Relaxed structures: Pnnm RuP2(010) on Cmcm Ta3N5(001)

4 cells of RuP2(010) on 3 of Ta3N5(001), with [102] along [310]; the film is strained by +0.6% and +0.3% in the plane and +0.0% along its normal. The learned potential PET-MAD placed the film on the substrate, for up to three pairs of terminations. DFT then relaxed up to 6 Å on each side of the interface, with the rest of the substrate held and the rest of the film rigid, and the same atoms of each slab alone.

The strained slab of Pnnm RuP2(010) alone (64 P and 32 Ru atoms), relaxed in r2SCAN+rVV10:
96
Lattice="5.811 5.1202 0 -5.811 5.1202 0 0 0 35.84" pbc="T T F"
P -1.937 2.396 6.845
P 0.968 2.396 6.845
P -1.937 7.516 6.845
P 0.968 7.516 6.845
Ru -3.39 4.078 7.744
Ru -0.484 4.078 7.744
Ru 2.421 4.078 7.744
Ru -0.484 9.198 7.744
P -4.843 5.867 8.35
P -1.937 5.867 8.35
P 0.968 5.867 8.35
P 3.874 5.867 8.35
P -3.39 3.319 9.815
P -0.484 3.319 9.815
P 2.421 3.319 9.815
P -0.484 8.439 9.815
Ru 0.969 1.596 10.566
Ru -1.937 6.716 10.566
Ru 0.969 6.716 10.566
Ru 3.874 6.716 10.566
P -3.39 5.003 11.303
P -0.484 5.003 11.303
P 2.421 5.003 11.303
P 5.327 5.003 11.303
P -1.937 2.424 12.76
P 0.969 2.424 12.76
P -1.937 7.544 12.76
P 0.969 7.544 12.76
Ru -3.39 4.151 13.502
Ru -0.484 4.151 13.502
Ru 2.421 4.151 13.502
Ru -0.484 9.271 13.502
P -4.842 5.878 14.244
P -1.937 5.878 14.244
P 0.969 5.878 14.244
P 3.874 5.878 14.244
P -3.39 3.318 15.705
P -0.484 3.318 15.705
P 2.421 3.318 15.705
P -0.484 8.438 15.705
Ru 0.969 1.591 16.448
Ru -1.937 6.711 16.448
Ru 0.969 6.711 16.448
Ru 3.874 6.711 16.448
P -3.389 4.984 17.189
P -0.484 4.984 17.189
P 2.422 4.984 17.189
P 5.327 4.984 17.189
P -1.937 2.424 18.651
P 0.969 2.424 18.651
P -1.937 7.544 18.651
P 0.969 7.544 18.651
Ru -3.39 4.151 19.393
Ru -0.484 4.151 19.393
Ru 2.421 4.151 19.393
Ru -0.484 9.271 19.393
P -4.842 5.878 20.135
P -1.937 5.878 20.135
P 0.969 5.878 20.135
P 3.874 5.878 20.135
P -3.39 3.318 21.597
P -0.484 3.318 21.597
P 2.421 3.318 21.597
P -0.484 8.438 21.597
Ru 0.969 1.591 22.339
Ru -1.937 6.711 22.339
Ru 0.969 6.711 22.339
Ru 3.874 6.711 22.339
P -3.389 4.984 23.081
P -0.484 4.984 23.081
P 2.422 4.984 23.081
P 5.327 4.984 23.081
P -1.933 2.433 24.548
P 0.973 2.433 24.548
P -1.933 7.553 24.548
P 0.973 7.553 24.548
Ru -3.386 4.149 25.263
Ru -0.481 4.149 25.263
Ru 2.425 4.149 25.263
Ru -0.481 9.269 25.263
P -4.839 5.87 26.033
P -1.933 5.87 26.033
P 0.972 5.87 26.033
P 3.877 5.87 26.033
P -3.392 3.288 27.475
P -0.487 3.288 27.475
P 2.419 3.288 27.475
P -0.487 8.408 27.475
Ru 0.964 1.552 28.125
Ru -1.942 6.672 28.125
Ru 0.964 6.672 28.125
Ru 3.869 6.672 28.125
P -3.393 4.969 28.917
P -0.487 4.969 28.917
P 2.418 4.969 28.917
P 5.324 4.969 28.917
